Relaxed structures: Cmcm Pd3Te2(010) on Fd-3m MgAl2O4(110)

3 cells of Pd3Te2(010) on 2 of MgAl2O4(110), with [001] along [001]; the film is strained by +1.2% and −1.9% in the plane and +0.7% along its normal. The learned potential PET-MAD placed the film on the substrate, for up to three pairs of terminations. DFT then relaxed up to 6 Å on each side of the interface, with the rest of the substrate held and the rest of the film rigid, and the same atoms of each slab alone.

The interface (56 Al, 28 Mg, 112 O, 36 Pd and 24 Te atoms), relaxed in r2SCAN+rVV10:
256
Lattice="0 8.0617 0 -11.401 0 0 0 0 46.08" pbc="T T F"
O -7.704 4.549 6.945
O -2.004 4.549 6.945
O -8.472 1.198 7.15
O -2.772 1.198 7.15
Al -8.395 3.001 7.278
Al -2.694 3.001 7.278
Mg -8.451 5.984 8.143
Mg -2.751 5.984 8.143
O -9.925 2.97 8.208
O -4.225 2.97 8.208
Mg -5.924 4.125 8.197
Mg -0.223 4.125 8.197
Al -9.83 0.89 8.424
Al -4.129 0.89 8.424
O -9.999 7.169 8.353
O -4.298 7.169 8.353
O -7.023 7.204 8.461
O -1.322 7.204 8.461
Al -7.235 0.88 8.566
Al -1.535 0.88 8.566
O -7.191 2.736 8.609
O -1.491 2.736 8.609
O -11.335 0.906 9.485
O -5.634 0.906 9.485
Al -11.342 6.991 9.637
Al -5.642 6.991 9.637
O -8.62 1.151 9.767
O -2.92 1.151 9.767
Al -8.533 3.035 9.912
Al -2.833 3.035 9.912
O -8.538 4.902 9.892
O -2.838 4.902 9.892
O -11.397 5.119 9.865
O -5.697 5.119 9.865
Mg -11.393 1.99 11.148
Mg -5.693 1.99 11.148
O -9.838 3.14 11.206
O -4.138 3.14 11.206
Al -9.982 5.048 11.172
Al -4.281 5.048 11.172
Al -7.115 5.063 11.186
Al -1.414 5.063 11.186
O -10.142 6.923 11.177
O -6.945 6.942 11.197
O -4.442 6.923 11.177
O -1.244 6.942 11.197
O -7.262 3.13 11.258
O -1.561 3.13 11.258
Mg -8.552 7.974 11.252
Mg -2.851 7.974 11.252
O -8.551 4.93 12.46
O -2.85 4.93 12.46
O -5.7 5.147 12.46
O 0 5.147 12.46
Al -8.551 3.023 12.613
Al -2.85 3.023 12.613
Al -5.7 7.054 12.613
Al 0 7.054 12.613
O -5.7 0.899 12.766
O 0 0.899 12.766
O -8.551 1.116 12.766
O -2.85 1.116 12.766
Al -9.976 1.008 14.038
Al -7.126 1.008 14.038
Al -4.275 1.008 14.038
Al -1.425 1.008 14.038
O -9.823 2.915 14.038
O -7.279 2.915 14.038
O -4.122 2.915 14.038
O -1.578 2.915 14.038
Mg -5.7 4.031 14.038
Mg 0 4.031 14.038
Mg -8.551 6.046 14.038
Mg -2.85 6.046 14.038
O -10.129 7.162 14.038
O -6.972 7.162 14.038
O -4.429 7.162 14.038
O -1.272 7.162 14.038
O -5.7 0.899 15.31
O 0 0.899 15.31
O -8.551 1.116 15.31
O -2.85 1.116 15.31
Al -8.551 3.023 15.463
Al -2.85 3.023 15.463
Al -5.7 7.054 15.463
Al 0 7.054 15.463
O -8.551 4.93 15.617
O -2.85 4.93 15.617
O -5.7 5.147 15.617
O 0 5.147 15.617
Mg -8.551 0 16.889
Mg -2.85 0 16.889
Mg -5.7 2.015 16.889
Mg 0 2.015 16.889
O -9.823 3.131 16.889
O -7.279 3.131 16.889
O -4.122 3.131 16.889
O -1.578 3.131 16.889
Al -9.976 5.039 16.889
Al -7.126 5.039 16.889
Al -4.275 5.039 16.889
Al -1.425 5.039 16.889
O -10.129 6.946 16.889
O -6.972 6.946 16.889
O -4.429 6.946 16.889
O -1.272 6.946 16.889
O -8.551 4.93 18.16
O -2.85 4.93 18.16
O -5.7 5.147 18.16
O 0 5.147 18.16
Al -8.551 3.023 18.314
Al -2.85 3.023 18.314
Al -5.7 7.054 18.314
Al 0 7.054 18.314
O -5.7 0.899 18.467
O 0 0.899 18.467
O -8.551 1.116 18.467
O -2.85 1.116 18.467
Al -9.976 1.008 19.739
Al -7.126 1.008 19.739
Al -4.275 1.008 19.739
Al -1.425 1.008 19.739
O -9.823 2.915 19.739
O -7.279 2.915 19.739
O -4.122 2.915 19.739
O -1.578 2.915 19.739
Mg -5.7 4.031 19.739
Mg 0 4.031 19.739
Mg -8.551 6.046 19.739
Mg -2.85 6.046 19.739
O -10.129 7.162 19.739
O -6.972 7.162 19.739
O -4.429 7.162 19.739
O -1.272 7.162 19.739
O -5.7 0.899 21.011
O 0 0.899 21.011
O -8.551 1.116 21.011
O -2.85 1.116 21.011
Al -8.551 3.023 21.164
Al -2.85 3.023 21.164
Al -5.7 7.054 21.164
Al 0 7.054 21.164
O -8.551 4.93 21.317
O -2.85 4.93 21.317
O -5.7 5.147 21.317
O 0 5.147 21.317
Mg -8.551 7.984 22.53
Mg -2.849 7.981 22.527
Mg -5.7 2.006 22.606
Mg 0.001 2.017 22.596
O -9.83 3.142 22.565
O -7.268 3.142 22.576
O -4.132 3.142 22.576
O -1.57 3.142 22.563
Al -9.981 5.048 22.596
Al -1.419 5.049 22.596
Al -7.123 5.051 22.595
Al -4.277 5.051 22.595
O -10.147 6.927 22.584
O -6.949 6.935 22.591
O -4.451 6.935 22.59
O -1.252 6.928 22.583
Al -8.559 3.052 23.937
Al -2.84 3.05 23.935
O -8.551 4.92 23.883
O -2.848 4.918 23.882
O -5.7 5.112 23.908
O 0.001 5.105 23.916
O -8.536 1.164 24.009
O -2.866 1.162 24.006
Al -11.397 6.995 24.109
Al -5.698 6.994 24.125
O -11.396 0.92 24.219
O -5.697 0.957 24.285
Al -1.525 0.896 25.243
Al -9.871 0.899 25.252
Al -7.242 0.907 25.275
Al -4.154 0.904 25.276
O -10.059 7.212 25.332
O -7.058 7.201 25.335
O -4.337 7.199 25.334
O -1.336 7.212 25.327
O -9.894 2.803 25.372
O -1.502 2.793 25.359
O -7.241 2.864 25.421
O -4.154 2.867 25.428
Mg -5.7 4.045 25.523
Mg -0.008 4.048 25.57
Mg -8.583 6.037 25.562
Mg -2.81 6.037 25.561
O -8.563 1.104 26.611
O -2.826 1.102 26.605
Al -2.799 2.961 26.65
Al -8.587 2.962 26.653
O -8.838 4.666 26.924
O -2.501 4.66 26.909
Pd -7.294 5.347 28.324
Pd -4.022 5.348 28.335
Pd -7.372 0.136 28.353
Pd -3.954 0.133 28.362
Pd -11.353 5.303 28.495
Pd -11.356 0.108 28.581
Te -11.358 2.708 29.042
Te -7.566 2.742 29.257
Te -3.75 2.742 29.268
Te -9.349 6.744 29.423
Te -1.963 6.741 29.412
Te -5.662 6.782 29.612
Pd -9.455 1.238 30.502
Pd -1.857 1.238 30.501
Pd -5.661 1.304 30.55
Pd -9.483 4.165 30.516
Pd -1.829 4.167 30.514
Pd -5.66 4.165 30.572
Pd -9.448 6.739 32.107
Pd -1.865 6.739 32.099
Pd -5.659 6.738 32.206
Te -11.358 0.696 32.525
Te -11.358 4.723 32.532
Te -7.584 0.72 32.554
Te -3.729 0.718 32.553
Te -7.583 4.698 32.564
Te -3.732 4.701 32.563
Pd -9.479 2.705 33.023
Pd -5.656 2.709 33.042
Pd -1.837 2.706 33.023
Pd -9.457 0.152 34.644
Pd -5.657 0.152 34.644
Pd -1.857 0.152 34.644
Pd -9.457 5.275 34.644
Pd -5.657 5.275 34.644
Pd -1.857 5.275 34.644
Te -9.459 2.711 35.666
Te -5.659 2.711 35.666
Te -1.859 2.711 35.666
Te -11.356 6.744 35.851
Te -7.556 6.744 35.851
Te -3.755 6.744 35.851
Pd -11.359 1.191 36.901
Pd -7.559 1.191 36.901
Pd -3.759 1.191 36.901
Pd -11.361 4.237 36.896
Pd -7.56 4.237 36.896
Pd -3.76 4.237 36.896
Pd -11.35 6.744 38.458
Pd -7.55 6.744 38.458
Pd -3.749 6.744 38.458
Te -9.454 0.725 39.02
Te -5.653 0.725 39.02
Te -1.853 0.725 39.02
Te -9.45 4.702 39.011
Te -5.65 4.702 39.011
Te -1.849 4.702 39.011
Pd -11.351 2.714 39.171
Pd -7.551 2.714 39.171
Pd -3.751 2.714 39.171

The strained slab of Cmcm Pd3Te2(010) alone (36 Pd and 24 Te atoms), relaxed in r2SCAN+rVV10:
60
Lattice="0 8.0617 0 -11.401 0 0 0 0 24" pbc="T T F"
Pd -11.354 0.107 6.702
Pd -7.553 0.107 6.701
Pd -3.753 0.107 6.701
Pd -11.353 5.264 6.702
Pd -7.553 5.264 6.701
Pd -3.753 5.264 6.701
Te -11.356 2.686 7.238
Te -7.556 2.686 7.238
Te -3.756 2.686 7.237
Te -9.453 6.717 7.612
Te -5.653 6.717 7.613
Te -1.853 6.716 7.612
Pd -9.456 1.264 8.626
Pd -5.655 1.264 8.626
Pd -1.855 1.265 8.626
Pd -9.456 4.11 8.627
Pd -5.655 4.11 8.627
Pd -1.855 4.111 8.627
Pd -9.453 6.715 10.257
Pd -5.653 6.715 10.258
Pd -1.853 6.715 10.257
Te -11.354 0.695 10.653
Te -7.553 0.695 10.653
Te -3.753 0.695 10.653
Te -11.354 4.674 10.654
Te -7.554 4.674 10.654
Te -3.753 4.674 10.654
Pd -9.454 2.685 11.139
Pd -5.653 2.685 11.139
Pd -1.853 2.685 11.139
Pd -9.458 0.122 12.758
Pd -5.658 0.122 12.758
Pd -1.858 0.122 12.758
Pd -9.458 5.246 12.758
Pd -5.658 5.246 12.758
Pd -1.858 5.246 12.758
Te -9.46 2.682 13.779
Te -5.66 2.682 13.779
Te -1.86 2.682 13.779
Te -11.357 6.715 13.964
Te -7.557 6.715 13.964
Te -3.756 6.715 13.964
Pd -11.36 1.162 15.015
Pd -7.56 1.162 15.015
Pd -3.76 1.162 15.015
Pd -11.361 4.208 15.009
Pd -7.561 4.208 15.009
Pd -3.761 4.208 15.009
Pd -11.351 6.715 16.572
Pd -7.551 6.715 16.572
Pd -3.751 6.715 16.572
Te -9.455 0.696 17.134
Te -5.654 0.696 17.134
Te -1.854 0.696 17.134
Te -9.451 4.673 17.125
Te -5.651 4.673 17.125
Te -1.85 4.673 17.125
Pd -11.352 2.685 17.285
Pd -7.552 2.685 17.285
Pd -3.752 2.685 17.285

The interface (56 Al, 28 Mg, 112 O, 36 Pd and 24 Te atoms), relaxed in r2SCAN+rVV10:
256
Lattice="0 8.0617 0 -11.401 0 0 0 0 46.08" pbc="T T F"
O -7.704 4.549 6.81
O -2.004 4.549 6.81
O -8.472 1.198 7.016
O -2.772 1.198 7.016
Al -8.395 3.001 7.144
Al -2.694 3.001 7.144
Mg -8.451 5.984 8.009
Mg -2.751 5.984 8.009
O -9.925 2.97 8.073
O -4.225 2.97 8.073
Mg -5.924 4.125 8.062
Mg -0.223 4.125 8.062
O -9.999 7.169 8.219
O -4.298 7.169 8.219
Al -9.83 0.89 8.29
Al -4.129 0.89 8.29
O -7.023 7.204 8.326
O -1.322 7.204 8.326
Al -7.235 0.88 8.431
Al -1.535 0.88 8.431
O -7.191 2.736 8.475
O -1.491 2.736 8.475
O -11.335 0.906 9.35
O -5.634 0.906 9.35
Al -11.342 6.991 9.502
Al -5.642 6.991 9.502
O -8.62 1.151 9.632
O -2.92 1.151 9.632
O -11.397 5.119 9.73
O -5.697 5.119 9.73
Al -8.533 3.035 9.777
Al -2.833 3.035 9.777
O -8.538 4.902 9.758
O -2.838 4.902 9.758
Mg -11.393 1.99 11.014
Mg -5.693 1.99 11.014
Al -9.982 5.048 11.038
Al -4.281 5.048 11.038
O -10.142 6.923 11.043
O -4.442 6.923 11.043
O -9.838 3.14 11.072
O -7.262 3.13 11.124
O -4.138 3.14 11.072
O -1.561 3.13 11.124
Al -7.115 5.063 11.052
Al -1.414 5.063 11.052
O -6.945 6.942 11.063
O -1.244 6.942 11.063
Mg -8.552 7.974 11.117
Mg -2.851 7.974 11.117
O -8.551 4.93 12.326
O -2.85 4.93 12.326
O -5.7 5.147 12.326
O 0 5.147 12.326
Al -8.551 3.023 12.479
Al -2.85 3.023 12.479
Al -5.7 7.054 12.479
Al 0 7.054 12.479
O -5.7 0.899 12.632
O 0 0.899 12.632
O -8.551 1.116 12.632
O -2.85 1.116 12.632
Al -9.976 1.008 13.904
Al -7.126 1.008 13.904
Al -4.275 1.008 13.904
Al -1.425 1.008 13.904
O -9.823 2.915 13.904
O -7.279 2.915 13.904
O -4.122 2.915 13.904
O -1.578 2.915 13.904
Mg -5.7 4.031 13.904
Mg 0 4.031 13.904
Mg -8.551 6.046 13.904
Mg -2.85 6.046 13.904
O -10.129 7.162 13.904
O -6.972 7.162 13.904
O -4.429 7.162 13.904
O -1.272 7.162 13.904
O -5.7 0.899 15.176
O 0 0.899 15.176
O -8.551 1.116 15.176
O -2.85 1.116 15.176
Al -8.551 3.023 15.329
Al -2.85 3.023 15.329
Al -5.7 7.054 15.329
Al 0 7.054 15.329
O -8.551 4.93 15.482
O -2.85 4.93 15.482
O -5.7 5.147 15.482
O 0 5.147 15.482
Mg -8.551 0 16.754
Mg -2.85 0 16.754
Mg -5.7 2.015 16.754
Mg 0 2.015 16.754
O -9.823 3.131 16.754
O -7.279 3.131 16.754
O -4.122 3.131 16.754
O -1.578 3.131 16.754
Al -9.976 5.039 16.754
Al -7.126 5.039 16.754
Al -4.275 5.039 16.754
Al -1.425 5.039 16.754
O -10.129 6.946 16.754
O -6.972 6.946 16.754
O -4.429 6.946 16.754
O -1.272 6.946 16.754
O -8.551 4.93 18.026
O -2.85 4.93 18.026
O -5.7 5.147 18.026
O 0 5.147 18.026
Al -8.551 3.023 18.179
Al -2.85 3.023 18.179
Al -5.7 7.054 18.179
Al 0 7.054 18.179
O -5.7 0.899 18.333
O 0 0.899 18.333
O -8.551 1.116 18.333
O -2.85 1.116 18.333
Al -9.976 1.008 19.605
Al -7.126 1.008 19.605
Al -4.275 1.008 19.605
Al -1.425 1.008 19.605
O -9.823 2.915 19.605
O -7.279 2.915 19.605
O -4.122 2.915 19.605
O -1.578 2.915 19.605
Mg -5.7 4.031 19.605
Mg 0 4.031 19.605
Mg -8.551 6.046 19.605
Mg -2.85 6.046 19.605
O -10.129 7.162 19.605
O -6.972 7.162 19.605
O -4.429 7.162 19.605
O -1.272 7.162 19.605
O -5.7 0.899 20.876
O 0 0.899 20.876
O -8.551 1.116 20.876
O -2.85 1.116 20.876
Al -8.551 3.023 21.03
Al -2.85 3.023 21.03
Al -5.7 7.054 21.03
Al 0 7.054 21.03
O -8.551 4.93 21.183
O -2.85 4.93 21.183
O -5.7 5.147 21.183
O 0 5.147 21.183
O -9.821 3.139 22.406
O -1.578 3.139 22.404
O -10.139 6.92 22.43
O -1.26 6.92 22.43
Mg -8.548 7.978 22.391
Mg -2.851 7.978 22.391
Mg -5.699 1.966 22.517
Mg 0.001 2.036 22.455
O -7.257 3.138 22.454
O -4.143 3.138 22.455
Al -9.985 5.046 22.459
Al -1.414 5.046 22.46
Al -7.125 5.051 22.465
Al -4.274 5.051 22.466
O -6.94 6.942 22.482
O -4.46 6.942 22.482
O -8.556 4.917 23.744
O -2.842 4.917 23.745
Al -8.577 3.043 23.792
Al -2.821 3.043 23.792
O -11.399 5.108 23.766
O -5.699 5.107 23.783
O -8.487 1.149 23.875
O -2.909 1.15 23.873
Al -11.398 6.987 23.944
O -11.397 0.863 24.001
Al -5.698 6.973 24.049
O -5.697 1.012 24.313
Al -9.886 0.893 25.056
Al -1.509 0.892 25.053
O -1.421 2.75 25.11
O -9.974 2.752 25.116
Al -7.292 0.879 25.229
Al -4.101 0.877 25.229
O -10.066 7.215 25.17
O -1.329 7.214 25.169
O -7.337 2.952 25.344
O -4.055 2.955 25.347
Mg -5.697 3.95 25.315
O -7.071 7.168 25.263
O -4.323 7.166 25.263
Mg -8.639 6.01 25.432
Mg -2.753 6.007 25.434
Mg 0.001 4.149 25.509
O -8.659 1.135 26.477
O -2.734 1.135 26.472
Al -8.768 2.965 26.473
Al -2.62 2.965 26.471
O -9.431 4.62 26.632
O -1.944 4.617 26.629
Pd -5.654 5.17 28.695
Pd -9.479 5.29 28.653
Pd -1.841 5.284 28.651
Te -11.363 7.233 28.849
Te -7.462 7.201 28.906
Te -3.848 7.206 28.912
Te -7.493 3.179 28.988
Te -3.822 3.171 29.007
Te -11.359 3.165 29.059
Pd -9.518 1.149 29.42
Pd -5.662 1.15 29.435
Pd -1.793 1.151 29.434
Pd -9.42 6.73 30.929
Pd -1.886 6.727 30.929
Pd -9.434 3.74 30.998
Pd -1.87 3.737 31.003
Pd -5.654 6.751 31.023
Pd -5.657 3.73 31.15
Te -9.464 1.189 32.03
Te -1.84 1.185 32.044
Te -5.655 1.198 32.099
Te -11.352 5.263 32.209
Te -7.56 5.255 32.251
Te -3.748 5.253 32.251
Pd -11.35 2.682 33.243
Pd -7.593 2.662 33.256
Pd -3.716 2.66 33.257
Pd -11.347 7.813 33.267
Pd -7.575 7.807 33.261
Pd -3.737 7.805 33.262
Pd -11.351 5.24 34.89
Pd -7.55 5.24 34.89
Pd -3.75 5.24 34.89
Te -9.45 3.241 35.351
Te -5.649 3.241 35.351
Te -1.849 3.241 35.351
Te -9.451 7.236 35.353
Te -5.651 7.236 35.353
Te -1.85 7.236 35.353
Pd -11.35 1.209 35.753
Pd -7.55 1.209 35.753
Pd -3.75 1.209 35.753
Pd -11.354 3.819 37.375
Pd -7.554 3.819 37.375
Pd -3.754 3.819 37.375
Pd -11.359 6.656 37.378
Pd -7.558 6.656 37.378
Pd -3.758 6.656 37.378
Te -11.349 1.207 38.403
Te -7.549 1.207 38.403
Te -3.748 1.207 38.403
Te -9.458 5.239 38.819
Te -5.657 5.239 38.819
Te -1.857 5.239 38.819
Pd -9.45 2.67 39.3
Pd -5.65 2.67 39.3
Pd -1.849 2.67 39.3
Pd -9.451 7.806 39.305
Pd -5.65 7.806 39.305
Pd -1.85 7.806 39.305

The strained slab of Cmcm Pd3Te2(010) alone (36 Pd and 24 Te atoms), relaxed in r2SCAN+rVV10:
60
Lattice="0 8.0617 0 -11.401 0 0 0 0 24" pbc="T T F"
Pd -9.435 5.219 6.701
Pd -5.637 5.22 6.702
Pd -1.836 5.22 6.701
Te -11.337 3.205 6.884
Te -7.537 3.204 6.888
Te -3.738 3.205 6.884
Te -11.338 7.234 6.886
Te -7.538 7.236 6.888
Te -3.737 7.235 6.887
Pd -9.444 1.188 7.436
Pd -5.631 1.188 7.435
Pd -1.834 1.189 7.436
Pd -9.441 3.668 8.967
Pd -5.644 3.669 8.967
Pd -1.842 3.67 8.965
Pd -9.444 6.768 8.966
Pd -5.643 6.769 8.968
Pd -1.844 6.769 8.967
Te -9.447 1.187 10.054
Te -5.646 1.188 10.054
Te -1.846 1.189 10.053
Te -11.344 5.219 10.188
Te -7.544 5.22 10.189
Te -3.743 5.218 10.188
Pd -11.348 2.657 11.245
Pd -7.549 2.658 11.244
Pd -3.749 2.656 11.245
Pd -11.35 7.782 11.246
Pd -7.547 7.783 11.246
Pd -3.747 7.781 11.245
Pd -11.346 5.22 12.865
Pd -7.546 5.22 12.865
Pd -3.745 5.22 12.865
Te -9.445 3.221 13.326
Te -5.645 3.221 13.326
Te -1.844 3.221 13.326
Te -9.446 7.216 13.328
Te -5.646 7.216 13.328
Te -1.846 7.216 13.328
Pd -11.346 1.19 13.728
Pd -7.545 1.19 13.728
Pd -3.745 1.19 13.728
Pd -11.35 3.8 15.35
Pd -7.55 3.8 15.35
Pd -3.749 3.8 15.35
Pd -11.354 6.636 15.353
Pd -7.554 6.636 15.353
Pd -3.753 6.636 15.353
Te -11.345 1.187 16.378
Te -7.544 1.187 16.378
Te -3.744 1.187 16.378
Te -9.453 5.219 16.794
Te -5.653 5.219 16.794
Te -1.853 5.219 16.794
Pd -9.445 2.65 17.275
Pd -5.645 2.65 17.275
Pd -1.845 2.65 17.275
Pd -9.446 7.786 17.28
Pd -5.646 7.786 17.28
Pd -1.845 7.786 17.28

The interface (56 Al, 28 Mg, 112 O, 36 Pd and 24 Te atoms), relaxed in r2SCAN+rVV10:
256
Lattice="0 8.0617 0 -11.401 0 0 0 0 48" pbc="T T F"
O -7.704 4.549 6.698
O -2.004 4.549 6.698
O -8.472 1.198 6.904
O -2.772 1.198 6.904
Al -8.395 3.001 7.032
Al -2.694 3.001 7.032
Mg -8.451 5.984 7.897
Mg -2.751 5.984 7.897
O -9.925 2.97 7.961
O -4.225 2.97 7.961
Mg -5.924 4.125 7.95
Mg -0.223 4.125 7.95
O -9.999 7.169 8.107
O -4.298 7.169 8.107
Al -9.83 0.89 8.178
Al -4.129 0.89 8.178
O -7.023 7.204 8.214
O -1.322 7.204 8.214
Al -7.235 0.88 8.319
Al -1.535 0.88 8.319
O -7.191 2.736 8.363
O -1.491 2.736 8.363
O -11.335 0.906 9.238
O -5.634 0.906 9.238
Al -11.342 6.991 9.39
Al -5.642 6.991 9.39
O -8.62 1.151 9.52
O -2.92 1.151 9.52
O -8.538 4.902 9.646
O -2.838 4.902 9.646
O -11.397 5.119 9.619
O -5.697 5.119 9.619
Al -8.533 3.035 9.665
Al -2.833 3.035 9.665
Mg -11.393 1.99 10.902
Mg -5.693 1.99 10.902
Al -9.982 5.048 10.926
Al -4.281 5.048 10.926
Al -7.115 5.063 10.94
Al -1.414 5.063 10.94
O -10.142 6.923 10.931
O -4.442 6.923 10.931
O -9.838 3.14 10.96
O -7.262 3.13 11.012
O -4.138 3.14 10.96
O -1.561 3.13 11.012
O -6.945 6.942 10.951
O -1.244 6.942 10.951
Mg -8.552 7.974 11.005
Mg -2.851 7.974 11.005
O -8.551 4.93 12.214
O -2.85 4.93 12.214
O -5.7 5.147 12.214
O 0 5.147 12.214
Al -8.551 3.023 12.367
Al -2.85 3.023 12.367
Al -5.7 7.054 12.367
Al 0 7.054 12.367
O -5.7 0.899 12.52
O 0 0.899 12.52
O -8.551 1.116 12.52
O -2.85 1.116 12.52
Al -9.976 1.008 13.792
Al -7.126 1.008 13.792
Al -4.275 1.008 13.792
Al -1.425 1.008 13.792
O -9.823 2.915 13.792
O -7.279 2.915 13.792
O -4.122 2.915 13.792
O -1.578 2.915 13.792
Mg -5.7 4.031 13.792
Mg 0 4.031 13.792
Mg -8.551 6.046 13.792
Mg -2.85 6.046 13.792
O -10.129 7.162 13.792
O -6.972 7.162 13.792
O -4.429 7.162 13.792
O -1.272 7.162 13.792
O -5.7 0.899 15.064
O 0 0.899 15.064
O -8.551 1.116 15.064
O -2.85 1.116 15.064
Al -8.551 3.023 15.217
Al -2.85 3.023 15.217
Al -5.7 7.054 15.217
Al 0 7.054 15.217
O -8.551 4.93 15.37
O -2.85 4.93 15.37
O -5.7 5.147 15.37
O 0 5.147 15.37
Mg -8.551 0 16.642
Mg -2.85 0 16.642
Mg -5.7 2.015 16.642
Mg 0 2.015 16.642
O -9.823 3.131 16.642
O -7.279 3.131 16.642
O -4.122 3.131 16.642
O -1.578 3.131 16.642
Al -9.976 5.039 16.642
Al -7.126 5.039 16.642
Al -4.275 5.039 16.642
Al -1.425 5.039 16.642
O -10.129 6.946 16.642
O -6.972 6.946 16.642
O -4.429 6.946 16.642
O -1.272 6.946 16.642
O -8.551 4.93 17.914
O -2.85 4.93 17.914
O -5.7 5.147 17.914
O 0 5.147 17.914
Al -8.551 3.023 18.067
Al -2.85 3.023 18.067
Al -5.7 7.054 18.067
Al 0 7.054 18.067
O -5.7 0.899 18.221
O 0 0.899 18.221
O -8.551 1.116 18.221
O -2.85 1.116 18.221
Al -9.976 1.008 19.493
Al -7.126 1.008 19.493
Al -4.275 1.008 19.493
Al -1.425 1.008 19.493
O -9.823 2.915 19.493
O -7.279 2.915 19.493
O -4.122 2.915 19.493
O -1.578 2.915 19.493
Mg -5.7 4.031 19.493
Mg 0 4.031 19.493
Mg -8.551 6.046 19.493
Mg -2.85 6.046 19.493
O -10.129 7.162 19.493
O -6.972 7.162 19.493
O -4.429 7.162 19.493
O -1.272 7.162 19.493
O -5.7 0.899 20.764
O 0 0.899 20.764
O -8.551 1.116 20.764
O -2.85 1.116 20.764
Al -8.551 3.023 20.918
Al -2.85 3.023 20.918
Al -5.7 7.054 20.918
Al 0 7.054 20.918
O -8.551 4.93 21.071
O -2.85 4.93 21.071
O -5.7 5.147 21.071
O 0 5.147 21.071
O -9.831 3.139 22.334
O -7.271 3.139 22.338
O -4.135 3.142 22.316
O -1.569 3.14 22.316
Al -9.983 5.049 22.349
O -10.147 6.937 22.346
O -6.958 6.933 22.343
O -4.453 6.935 22.339
O -1.247 6.937 22.34
Mg -8.551 7.997 22.295
Mg -2.851 7.979 22.281
Mg -5.7 2.003 22.368
Mg -0.003 2.001 22.374
Al -7.119 5.05 22.351
Al -1.424 5.05 22.351
Al -4.279 5.053 22.351
O -8.549 4.916 23.64
O -2.854 4.925 23.627
Al -8.551 3.049 23.714
Al -2.858 3.045 23.683
O -11.399 5.114 23.657
O -5.704 5.116 23.665
O -2.845 1.15 23.756
O -8.556 1.165 23.79
Al -5.703 7.01 23.879
Al -0.004 6.999 23.883
O -5.716 0.935 24.02
O -11.394 0.961 24.061
Al -4.152 0.906 25.029
Al -1.558 0.902 25.044
Al -9.852 0.894 25.065
Al -7.247 0.905 25.058
O -4.192 2.796 25.116
O -1.558 2.865 25.104
O -10.058 7.195 25.103
O -7.044 7.21 25.11
O -4.362 7.219 25.095
O -1.351 7.206 25.091
O -7.218 2.825 25.209
O -9.852 2.874 25.176
Mg -5.677 4.028 25.275
Mg -0.018 4.024 25.264
Mg -8.542 6.066 25.256
Mg -2.866 6.066 25.303
O -8.566 1.102 26.407
O -2.84 1.141 26.383
Al -2.849 2.947 26.384
Al -8.572 2.896 26.469
O -3.096 4.67 26.604
O -8.38 4.677 26.654
Te -0.429 4.057 28.144
Te -4.768 4.534 28.172
Te -8.317 5.231 28.614
Pd -9.681 3.09 29.318
Pd -2.719 3.335 29.465
Pd -6.832 3.285 29.571
Pd -10.586 5.984 29.576
Pd -3.191 6.186 29.635
Pd -6.171 6.282 29.591
Pd -2.929 0.673 31.025
Pd -10.556 0.727 31.122
Pd -6.644 0.663 31.168
Te -4.741 2.648 31.21
Te -1.08 6.779 31.234
Te -1.052 2.629 31.477
Te -8.709 6.826 31.472
Te -8.532 2.573 31.629
Te -4.751 6.795 31.705
Pd -10.511 4.606 31.987
Pd -6.631 4.739 32.004
Pd -2.878 4.695 32.031
Pd -6.591 2.136 33.649
Pd -2.836 2.134 33.579
Pd -10.469 7.251 33.63
Pd -2.793 7.28 33.623
Pd -10.462 2.131 33.652
Pd -6.676 7.249 33.661
Te -10.448 4.7 34.603
Te -6.647 4.7 34.603
Te -2.847 4.7 34.603
Te -8.548 0.669 34.87
Te -4.747 0.669 34.87
Te -0.947 0.669 34.87
Pd -8.547 3.223 35.834
Pd -4.746 3.223 35.834
Pd -0.946 3.223 35.834
Pd -8.548 6.177 35.835
Pd -4.747 6.177 35.835
Pd -0.947 6.177 35.835
Pd -8.554 0.67 37.44
Pd -4.754 0.67 37.44
Pd -0.953 0.67 37.44
Te -10.457 2.769 38.085
Te -6.656 2.769 38.085
Te -2.856 2.769 38.085
Te -10.456 6.627 38.089
Te -6.655 6.627 38.089
Te -2.855 6.627 38.089
Pd -8.557 4.698 38.322
Pd -4.757 4.698 38.322
Pd -0.956 4.698 38.322
Pd -8.555 2.055 39.86
Pd -4.754 2.055 39.86
Pd -0.954 2.055 39.86
Pd -8.556 7.355 39.86
Pd -4.755 7.355 39.86
Pd -0.955 7.355 39.86
Te -10.453 0.672 41.247
Te -6.653 0.672 41.247
Te -2.853 0.672 41.247

The strained slab of Cmcm Pd3Te2(010) alone (36 Pd and 24 Te atoms), relaxed in r2SCAN+rVV10:
60
Lattice="0 8.0617 0 -11.401 0 0 0 0 26.88" pbc="T T F"
Te -8.521 4.68 6.95
Te -4.721 4.68 6.95
Te -0.92 4.68 6.95
Pd -10.421 3.279 8.298
Pd -6.621 3.279 8.298
Pd -2.821 3.279 8.298
Pd -10.421 6.08 8.299
Pd -6.621 6.08 8.299
Pd -2.821 6.08 8.299
Pd -10.421 0.648 9.809
Pd -6.621 0.648 9.809
Pd -2.821 0.648 9.809
Te -8.521 2.576 10.094
Te -4.721 2.576 10.094
Te -0.92 2.576 10.094
Te -8.521 6.782 10.095
Te -4.721 6.782 10.095
Te -0.921 6.782 10.095
Pd -10.422 4.679 10.732
Pd -6.622 4.679 10.732
Pd -2.822 4.679 10.732
Pd -10.423 2.113 12.371
Pd -6.623 2.113 12.371
Pd -2.822 2.113 12.371
Pd -10.423 7.244 12.373
Pd -6.623 7.244 12.373
Pd -2.822 7.244 12.373
Te -10.424 4.678 13.307
Te -6.624 4.678 13.307
Te -2.823 4.678 13.307
Te -8.524 0.647 13.574
Te -4.723 0.647 13.574
Te -0.923 0.647 13.574
Pd -8.523 3.202 14.538
Pd -4.722 3.202 14.538
Pd -0.922 3.202 14.538
Pd -8.524 6.156 14.539
Pd -4.723 6.156 14.539
Pd -0.923 6.156 14.539
Pd -8.53 0.649 16.144
Pd -4.73 0.649 16.144
Pd -0.929 0.649 16.144
Te -10.433 2.747 16.788
Te -6.632 2.747 16.788
Te -2.832 2.747 16.788
Te -10.432 6.605 16.793
Te -6.631 6.605 16.793
Te -2.831 6.605 16.793
Pd -8.533 4.677 17.026
Pd -4.733 4.677 17.026
Pd -0.932 4.677 17.026
Pd -8.531 2.034 18.564
Pd -4.731 2.034 18.564
Pd -0.93 2.034 18.564
Pd -8.532 7.334 18.564
Pd -4.731 7.334 18.564
Pd -0.931 7.334 18.564
Te -10.429 0.651 19.951
Te -6.629 0.651 19.951
Te -2.829 0.651 19.951
